Relaxed structures from a DFT study of randomly placed Ni atoms on Si sites in Ni2Si (Pnma); 3.1 per 100 lattice sites, or 9% of the Si sites

They can include metastable forms, forms that only their symmetry keeps from distorting, and reference structures, such as a clean host or a free molecule. Many lattices were held, and may come from another functional. Learned potentials proposed many of the starting structures, and made any amorphous part.

A periodic cell (134 Ni and 58 Si atoms), relaxed in PBEsol with the lattice free:
192
Lattice="-9.7697 -3.6864 -7.0535 -9.7531 3.6865 7.0301 -0.0084 11.0652 -7.0448" pbc="T T T"
Ni -9.552 6.454 -12.623
Si -13.229 8.301 -11.365
Si -8.327 8.317 -11.345
Ni -10.591 4.605 -11.019
Ni -10.601 8.307 -11.009
Ni -8.859 2.805 -10.144
Ni -8.918 6.465 -10.148
Si -6.336 6.448 -9.764
Si -11.202 6.452 -9.772
Si -11.075 2.75 -9.749
Ni -12.434 4.571 -9.134
Ni -7.571 4.631 -9.079
Ni -12.438 8.313 -9.128
Ni -7.558 8.306 -9.088
Ni -10.039 0.841 -8.586
Ni -10.002 4.677 -8.604
Ni -5.143 8.214 -8.571
Ni -10.002 8.296 -8.594
Ni -14.87 8.291 -8.548
Si -13.605 6.449 -7.858
Si -13.641 10.132 -7.869
Si -8.777 -0.914 -7.815
Ni -8.931 2.756 -7.768
Si -3.891 6.441 -7.829
Si -8.821 6.48 -7.793
Si -8.845 10.13 -7.771
Ni -4.051 10.156 -7.8
Ni -6.553 2.78 -7.577
Ni -11.385 2.75 -7.499
Ni -11.364 6.437 -7.493
Ni -16.255 10.139 -7.491
Ni -6.531 10.133 -7.516
Ni -1.654 10.147 -7.453
Ni -11.391 10.17 -7.514
Ni -6.529 6.451 -7.448
Ni -12.974 0.918 -6.629
Ni -8.135 0.886 -6.577
Ni -12.958 4.604 -6.635
Ni -8.103 4.629 -6.605
Ni -17.919 8.31 -6.649
Ni -13.004 8.297 -6.645
Ni -8.124 8.3 -6.604
Ni -3.279 8.276 -6.592
Si -10.761 -2.765 -6.25
Si -10.62 0.958 -6.289
Si -15.776 4.611 -6.251
Si -10.647 4.559 -6.328
Si -5.802 4.554 -6.321
Si -15.622 8.285 -6.286
Ni -10.609 8.314 -6.286
Si -5.821 8.328 -6.306
Si -1.018 8.302 -6.247
Ni -14.403 2.794 -5.638
Ni -14.398 6.414 -5.637
Ni -4.676 6.441 -5.564
Ni -14.417 10.143 -5.617
Ni -9.533 -0.936 -5.527
Ni -9.495 2.783 -5.452
Ni -4.609 2.763 -5.486
Ni -9.515 6.38 -5.523
Ni -4.649 10.142 -5.487
Ni -9.518 10.246 -5.52
Ni -7.079 -0.992 -5.052
Ni -7.043 2.833 -5.124
Ni -11.96 6.438 -5.052
Ni -16.822 6.541 -5.086
Ni -11.985 -0.917 -4.996
Ni -11.965 2.769 -5.032
Ni -2.215 6.45 -4.963
Ni -7.106 6.481 -4.978
Ni -16.86 10.147 -5.011
Ni -7.1 10.104 -5.001
Ni -2.213 10.146 -4.971
Ni -11.975 10.165 -5.04
Si -13.141 8.288 -4.364
Si -8.458 8.295 -4.365
Si -13.197 0.938 -4.35
Ni -17.91 4.597 -4.294
Si -13.176 4.613 -4.338
Si -8.312 4.603 -4.309
Si -3.442 4.604 -4.309
Si -18.071 8.308 -4.337
Si -3.445 8.294 -4.318
Si -13.199 11.983 -4.344
Si -8.329 11.983 -4.312
Ni -8.172 0.949 -4.24
Ni -15.467 0.921 -3.953
Ni -10.583 0.933 -3.975
Ni -5.702 0.904 -4.047
Ni -15.435 4.62 -4.031
Ni -10.618 4.62 -3.962
Ni -5.728 4.614 -3.953
Ni -15.424 8.307 -3.996
Ni -5.712 8.29 -3.967
Ni -15.462 11.976 -3.973
Ni -5.748 11.995 -3.992
Ni -10.69 8.289 -3.921
Ni -10.62 12.001 -3.941
Ni -13.82 -0.908 -3.121
Ni -4.029 -0.926 -3.124
Ni -13.853 2.761 -3.131
Ni -4.094 2.779 -3.069
Ni -13.808 6.462 -3.141
Ni -8.983 6.45 -3.082
Ni -4.075 6.453 -3.098
Ni -13.805 10.133 -3.135
Ni -8.969 10.137 -3.082
Ni -4.058 10.135 -3.079
Ni -8.927 -0.923 -3.045
Ni -8.966 2.802 -3.029
Si -6.325 -0.889 -2.767
Si -6.434 2.708 -2.825
Si -16.19 2.822 -2.815
Si -11.224 2.772 -2.756
Si -16.13 6.431 -2.805
Si -6.331 10.137 -2.763
Si -16.081 -0.924 -2.743
Si -11.185 -0.903 -2.749
Si -1.444 2.776 -2.713
Si -11.289 6.445 -2.713
Si -6.331 6.456 -2.744
Si -11.253 10.145 -2.734
Ni -17.304 0.904 -2.065
Ni -12.437 0.935 -2.084
Ni -12.464 4.59 -2.051
Ni -7.537 4.616 -2.051
Ni -2.677 4.637 -2.078
Ni -7.562 8.294 -2.089
Ni -7.552 11.99 -2.073
Ni -2.69 0.948 -2.025
Ni -17.365 4.611 -1.965
Ni -12.47 8.305 -2.028
Ni -12.459 11.97 -2.037
Ni -7.581 0.905 -1.946
Ni -5.153 0.995 -1.597
Ni -14.921 4.545 -1.601
Ni -14.907 8.378 -1.563
Ni -14.866 0.919 -1.486
Ni -10.004 0.941 -1.48
Ni -10.004 4.612 -1.474
Ni -5.098 4.613 -1.468
Ni -10.014 8.296 -1.495
Ni -5.106 8.301 -1.454
Ni -10.002 11.99 -1.476
Si -13.659 2.792 -0.824
Si -8.752 2.754 -0.777
Si -3.881 2.76 -0.784
Si -8.801 6.447 -0.799
Ni -13.825 6.452 -0.765
Si -3.864 6.453 -0.809
Si -8.791 10.147 -0.797
Si -8.775 13.831 -0.806
Ni -16.25 2.754 -0.468
Ni -6.511 6.456 -0.464
Ni -6.51 10.138 -0.476
Ni -11.383 2.778 -0.44
Ni -6.47 2.781 -0.442
Ni -1.613 2.761 -0.398
Ni -11.419 6.456 -0.431
Ni -11.367 10.136 -0.423
Ni -17.926 0.917 0.41
Ni -13.049 0.932 0.39
Ni -13.008 4.598 0.448
Ni -8.162 4.6 0.413
Ni -8.242 8.296 0.386
Ni -8.076 0.937 0.461
Ni -3.249 0.943 0.466
Ni -12.989 8.315 0.451
Si -5.769 0.882 0.689
Si -15.6 4.671 0.678
Si -15.646 0.924 0.778
Si -10.788 0.927 0.788
Si -10.757 4.624 0.792
Si -5.88 4.619 0.791
Si -10.712 8.284 0.799
Ni -14.415 2.776 1.435
Ni -9.538 2.756 1.462
Ni -4.661 2.782 1.464
Ni -9.518 6.427 1.495
Ni -9.521 10.162 1.491
Ni -11.974 2.762 2.026
Ni -7.061 6.356 1.97
Ni -7.099 2.786 2.053
Ni -11.947 6.452 2.059
Si -13.185 4.62 2.734
Si -8.339 4.602 2.728
Ni -10.611 4.589 3.105
Ni -10.535 8.296 3.064
Ni -8.969 2.762 3.952
Ni -8.934 6.412 3.971
Si -11.274 2.763 4.343
Ni -9.987 4.611 5.573

A periodic cell (134 Ni and 58 Si atoms), relaxed in PBEsol with the lattice free:
192
Lattice="4.8776 -11.0522 -0.0183 9.7593 7.3699 -0.0374 -0.0528 -0.0003 14.1032" pbc="T T T"
Ni 6.529 -6.446 0.432
Ni 6.488 -2.777 0.419
Ni 11.343 -2.759 0.378
Ni 1.637 0.926 0.425
Ni 6.392 0.917 0.37
Ni 11.382 0.915 0.41
Ni 6.399 4.616 0.393
Ni 1.634 -2.756 0.454
Si 8.771 -2.76 0.747
Si 8.83 -6.461 0.767
Si 3.878 -6.448 0.763
Si 3.893 -2.759 0.761
Si 13.614 -2.773 0.76
Si 3.935 0.932 0.818
Si 8.635 0.927 0.802
Si 8.645 4.61 0.793
Ni 5.092 -8.293 1.436
Ni 5.097 -4.614 1.432
Ni 9.974 -0.894 1.411
Ni 9.984 2.767 1.407
Ni 9.981 6.438 1.405
Ni 9.982 -4.587 1.477
Ni 5.103 -0.942 1.48
Ni 5.119 2.761 1.534
Ni 7.582 2.766 1.87
Ni 7.527 -8.308 2.017
Ni 2.654 -4.607 2.03
Ni 7.533 -4.595 2.03
Ni 12.431 -4.543 1.956
Ni 7.552 -0.989 1.974
Ni 2.651 -0.927 2.046
Ni 12.41 -0.913 2.01
Si 6.323 -6.448 2.708
Si 1.402 -2.769 2.733
Si 6.296 -2.762 2.716
Si 11.193 -2.745 2.688
Si 1.425 0.906 2.717
Si 11.155 0.94 2.688
Ni 6.427 0.938 2.755
Ni 6.428 4.569 2.789
Ni 8.907 -6.458 3.041
Ni 8.923 -2.764 3.049
Ni 4.039 -6.45 3.073
Ni 4.022 -2.764 3.077
Ni 13.792 -2.76 3.064
Ni 4.034 0.916 3.106
Ni 8.9 0.924 3.067
Ni 8.909 4.62 3.055
Ni 5.69 -8.294 3.921
Ni 5.664 -4.607 3.93
Ni 10.627 -4.556 3.91
Ni 10.545 -0.909 3.902
Ni 10.483 2.768 3.922
Ni 0.755 -0.92 3.952
Ni 5.676 -0.946 3.966
Ni 5.624 2.737 4.032
Si 8.09 2.783 4.161
Si 8.261 -8.29 4.296
Si 3.402 -4.606 4.275
Si 8.404 -4.617 4.287
Si 13.053 -4.631 4.258
Si 3.422 -0.92 4.311
Si 8.223 -0.902 4.257
Si 13.171 -0.917 4.271
Ni 11.94 0.93 4.933
Ni 7.052 -6.425 4.957
Ni 2.178 -2.763 4.973
Ni 7.07 -2.798 4.958
Ni 11.947 -2.727 4.988
Ni 2.183 0.908 4.985
Ni 7.056 0.916 5.062
Ni 7.038 4.596 5.104
Ni 9.473 -6.52 5.461
Ni 9.493 -2.678 5.463
Ni 9.502 0.908 5.513
Ni 9.491 4.607 5.5
Ni 4.629 -10.118 5.56
Ni 4.632 -6.449 5.575
Ni 4.637 -2.756 5.582
Ni 4.624 0.911 5.596
Si 5.873 -8.277 6.224
Si 5.866 -4.604 6.244
Si 5.891 -0.924 6.241
Si 10.735 -0.924 6.22
Si 10.695 2.763 6.211
Ni 10.605 -4.614 6.271
Si 0.928 -0.923 6.252
Si 5.872 2.774 6.287
Ni 3.231 -4.603 6.537
Ni 8.127 -4.599 6.524
Ni 8.129 -8.3 6.62
Ni 13.016 -4.609 6.575
Ni 3.213 -0.935 6.595
Ni 8.155 -0.904 6.609
Ni 13.009 -0.908 6.564
Ni 8.17 2.761 6.57
Ni 1.529 -2.768 7.442
Ni 11.296 0.927 7.409
Ni 6.531 -6.451 7.474
Ni 6.537 -2.754 7.47
Ni 11.382 -2.739 7.465
Ni 1.577 0.923 7.465
Ni 6.516 0.921 7.486
Ni 6.549 4.582 7.535
Si 8.865 -6.401 7.724
Si 8.866 -2.795 7.731
Si 13.641 -2.764 7.805
Si 8.815 0.94 7.836
Si 8.828 4.6 7.826
Si 3.792 -6.432 7.854
Si 3.786 -2.772 7.851
Si 3.848 0.9 7.853
Ni 5.099 -8.262 8.475
Ni 5.154 -4.601 8.495
Ni 5.097 -0.947 8.467
Ni 9.98 -0.919 8.516
Ni 5.079 2.745 8.512
Ni 9.989 6.462 8.518
Ni 10.033 -4.602 8.579
Ni 10.005 2.766 8.559
Ni 2.733 -4.602 8.912
Ni 7.6 -4.604 8.932
Ni 12.437 -0.972 9.01
Ni 2.672 -0.864 9.045
Ni 7.507 -8.296 9.08
Ni 12.444 -4.591 9.062
Ni 7.518 -0.923 9.07
Ni 7.537 2.755 9.063
Si 6.393 -6.372 9.821
Ni 1.564 -2.806 9.841
Si 6.388 -2.834 9.817
Si 11.188 -2.767 9.762
Si 1.408 0.917 9.774
Si 6.303 0.91 9.76
Ni 11.331 0.97 9.805
Si 6.337 4.627 9.801
Ni 8.929 -6.469 10.044
Ni 4.083 -6.448 10.108
Ni 4.076 -2.761 10.107
Ni 13.787 -2.756 10.129
Ni 8.915 -2.742 10.057
Ni 8.921 0.918 10.128
Ni 8.92 4.6 10.134
Ni 4.025 0.93 10.151
Ni 5.641 -8.288 10.965
Ni 5.539 -4.604 11.039
Ni 10.507 -4.595 10.998
Ni 0.779 -0.906 11.035
Ni 5.633 -0.926 10.955
Ni 10.547 -0.934 10.986
Ni 5.687 2.764 10.976
Ni 10.464 2.762 11.08
Si 3.18 -4.605 11.198
Si 8.281 -8.266 11.333
Ni 8.073 -4.61 11.256
Si 13.149 -4.614 11.328
Si 3.324 -0.962 11.314
Si 8.285 -0.928 11.325
Si 13.088 -0.87 11.279
Si 8.228 2.76 11.32
Ni 11.937 -2.759 12.021
Ni 2.168 0.941 12.037
Ni 7.032 0.895 12.018
Ni 6.994 -6.521 12.092
Ni 2.143 -2.759 12.15
Ni 7.001 -2.689 12.085
Ni 11.902 0.919 12.115
Ni 7.035 4.613 12.053
Ni 9.449 -6.461 12.537
Ni 4.61 -10.136 12.634
Ni 4.583 -6.452 12.61
Ni 4.579 -2.765 12.602
Ni 9.459 -2.747 12.558
Ni 4.589 0.924 12.595
Ni 9.459 0.918 12.635
Ni 9.465 4.622 12.639
Si 5.827 -8.282 13.279
Si 5.902 -4.612 13.259
Si 10.627 -4.599 13.264
Si 0.963 -0.919 13.313
Si 5.797 -0.936 13.271
Si 10.697 -0.923 13.266
Si 5.768 2.774 13.295
Si 10.71 2.767 13.311
Ni 3.238 -4.605 13.62
Ni 12.924 -4.6 13.611
Ni 8.073 -0.915 13.634
Ni 12.985 -0.936 13.617
Ni 8.048 2.765 13.596
Ni 8.104 -8.296 13.651
Ni 8.152 -4.617 13.656
Ni 3.237 -0.897 13.66

A periodic cell (134 Ni and 58 Si atoms), relaxed in PBEsol with the lattice free:
192
Lattice="-9.7686 -7.372 -0.0264 -9.7654 7.3676 -0.0303 -0.0404 0.0037 -14.094" pbc="T T T"
Ni -13.175 -2.783 -13.753
Ni -8.084 -2.764 -13.719
Ni -17.857 0.91 -13.685
Ni -13.047 0.913 -13.669
Ni -8.144 0.927 -13.723
Ni -8.176 4.611 -13.72
Ni -12.994 4.609 -13.583
Si -5.714 -2.712 -13.474
Ni -3.153 0.901 -13.535
Ni -10.561 -6.434 -13.417
Ni -5.643 0.885 -13.441
Si -15.561 0.955 -13.408
Si -15.642 -2.784 -13.332
Si -10.936 -2.776 -13.299
Si -10.763 0.916 -13.325
Si -10.75 4.62 -13.345
Ni -9.535 -0.967 -12.688
Ni -9.541 2.769 -12.651
Ni -9.5 -4.487 -12.609
Ni -14.436 -0.921 -12.626
Ni -14.425 2.786 -12.552
Ni -9.501 6.382 -12.562
Ni -4.616 2.804 -12.494
Ni -4.613 -0.975 -12.42
Ni -11.92 -4.682 -12.16
Ni -7.093 -4.639 -12.064
Ni -16.852 -0.898 -12.075
Ni -7.074 -0.929 -12.144
Ni -11.958 -0.834 -12.126
Ni -7.079 2.767 -12.108
Ni -2.17 -0.925 -12.04
Ni -11.972 2.757 -12.043
Ni -13.05 -2.779 -11.365
Si -8.302 -2.756 -11.419
Si -18.191 0.934 -11.448
Si -13.218 0.924 -11.382
Si -8.266 0.902 -11.441
Si -8.277 4.605 -11.403
Si -3.462 0.923 -11.326
Si -13.197 4.622 -11.333
Ni -10.578 -2.746 -11.05
Ni -15.481 0.918 -11.055
Ni -10.654 -6.449 -11.009
Ni -15.468 -2.76 -11.037
Ni -5.757 -2.772 -11.036
Ni -10.545 0.928 -11.023
Ni -5.76 0.924 -11.023
Ni -10.565 4.593 -11.018
Ni -8.997 -4.597 -10.158
Ni -13.833 -0.905 -10.156
Ni -8.961 -0.917 -10.187
Ni -8.902 2.75 -10.191
Ni -8.926 6.45 -10.151
Ni -4.058 -0.914 -10.058
Ni -4.079 2.75 -10.08
Ni -13.815 2.765 -10.147
Si -11.318 -4.562 -9.871
Si -11.286 -0.943 -9.862
Si -6.328 -4.606 -9.806
Si -16.094 -0.923 -9.817
Si -6.347 -0.925 -9.833
Si -1.44 -0.926 -9.782
Si -11.177 2.76 -9.793
Si -6.343 2.768 -9.81
Ni -17.329 0.935 -9.173
Ni -7.566 -2.763 -9.14
Ni -12.427 0.93 -9.122
Ni -7.562 0.909 -9.126
Ni -2.663 0.925 -9.063
Ni -12.421 4.595 -9.104
Ni -7.554 4.603 -9.117
Ni -12.465 -2.752 -9.039
Ni -9.997 -6.451 -8.557
Ni -10.014 -2.759 -8.565
Ni -14.889 0.92 -8.558
Ni -14.905 -2.763 -8.545
Ni -5.118 -2.766 -8.535
Ni -10.006 0.925 -8.543
Ni -5.125 0.92 -8.53
Ni -9.989 4.6 -8.538
Si -8.785 -4.603 -7.882
Si -13.667 -0.926 -7.875
Si -8.784 -0.925 -7.893
Si -13.664 2.765 -7.862
Si -8.772 2.758 -7.889
Si -8.774 6.455 -7.866
Si -3.907 -0.919 -7.789
Si -3.903 2.767 -7.816
Ni -11.384 -4.604 -7.525
Ni -6.515 -4.607 -7.502
Ni -16.281 -0.917 -7.514
Ni -11.384 -0.915 -7.52
Ni -6.514 -0.926 -7.515
Ni -1.625 -0.923 -7.503
Ni -11.392 2.762 -7.502
Ni -6.514 2.762 -7.496
Ni -8.17 -2.766 -6.661
Ni -17.942 0.931 -6.67
Ni -13.067 0.914 -6.654
Ni -8.176 0.919 -6.659
Ni -13.07 -2.76 -6.627
Ni -3.311 0.935 -6.588
Ni -13.078 4.597 -6.621
Ni -8.177 4.6 -6.646
Si -10.789 -6.451 -6.326
Si -15.682 -2.766 -6.285
Si -10.799 -2.763 -6.291
Si -5.897 -2.762 -6.294
Si -15.677 0.924 -6.296
Si -10.802 0.919 -6.273
Si -5.903 0.915 -6.297
Si -10.793 4.613 -6.292
Ni -9.57 -4.598 -5.619
Ni -14.459 -0.919 -5.612
Ni -9.573 -0.923 -5.634
Ni -4.683 -0.92 -5.556
Ni -14.455 2.747 -5.616
Ni -9.569 2.759 -5.623
Ni -4.699 2.775 -5.574
Ni -9.546 6.45 -5.61
Ni -12.03 -4.604 -5.051
Ni -2.229 -0.915 -5.104
Ni -12.019 2.765 -5.051
Ni -7.135 -4.605 -4.999
Ni -16.899 -0.926 -5.042
Ni -12.014 -0.924 -5.031
Ni -7.144 -0.924 -5.025
Ni -7.146 2.764 -5.017
Si -8.388 -2.768 -4.37
Si -18.115 0.915 -4.351
Si -13.235 0.915 -4.351
Si -8.4 0.921 -4.374
Si -13.255 -2.765 -4.344
Si -8.364 4.613 -4.34
Si -13.116 4.655 -4.254
Si -3.37 0.891 -4.223
Ni -10.605 -6.447 -4.069
Ni -15.532 -2.762 -3.984
Ni -10.657 -2.779 -3.977
Ni -5.694 -2.773 -4.041
Ni -15.518 0.92 -4.007
Ni -10.667 0.947 -3.968
Ni -5.709 0.92 -4.048
Ni -10.616 4.595 -4.021
Ni -13.785 2.766 -3.162
Ni -9.007 -4.6 -3.117
Ni -13.865 -0.926 -3.13
Ni -9.015 -0.928 -3.145
Ni -4.073 -0.915 -3.067
Ni -9.025 2.77 -3.133
Ni -4.068 2.776 -3.092
Ni -8.976 6.445 -3.099
Si -11.303 -4.658 -2.793
Si -16.16 -0.916 -2.756
Si -11.271 -0.914 -2.767
Si -6.326 -0.931 -2.791
Ni -1.644 -0.913 -2.779
Si -6.358 2.746 -2.773
Si -6.271 -4.595 -2.72
Si -11.328 2.811 -2.732
Ni -12.466 -2.757 -2.091
Ni -7.624 -2.772 -2.134
Ni -12.481 0.918 -2.055
Ni -7.636 0.911 -2.144
Ni -17.375 0.955 -2.094
Ni -7.588 4.585 -2.09
Ni -2.784 0.961 -1.896
Ni -12.53 4.581 -1.916
Ni -10.084 -6.432 -1.655
Ni -5.207 -2.743 -1.652
Ni -5.232 0.947 -1.679
Ni -14.939 0.852 -1.578
Ni -10.033 4.601 -1.551
Ni -14.899 -2.78 -1.522
Ni -10.025 -2.776 -1.486
Ni -10.029 0.913 -1.511
Si -8.87 -4.667 -0.764
Si -13.686 -0.91 -0.82
Si -8.792 -0.933 -0.841
Ni -13.816 2.791 -0.763
Si -8.816 2.763 -0.834
Si -8.944 6.511 -0.766
Ni -4.081 -0.888 -0.652
Si -4.042 2.621 -0.681
Ni -11.469 -4.579 -0.514
Ni -6.546 -4.598 -0.462
Ni -16.329 -0.949 -0.468
Ni -11.399 -0.933 -0.473
Ni -6.569 -0.915 -0.539
Ni -6.551 2.776 -0.486
Ni -1.639 -0.948 -0.434
Ni -11.387 2.758 -0.433
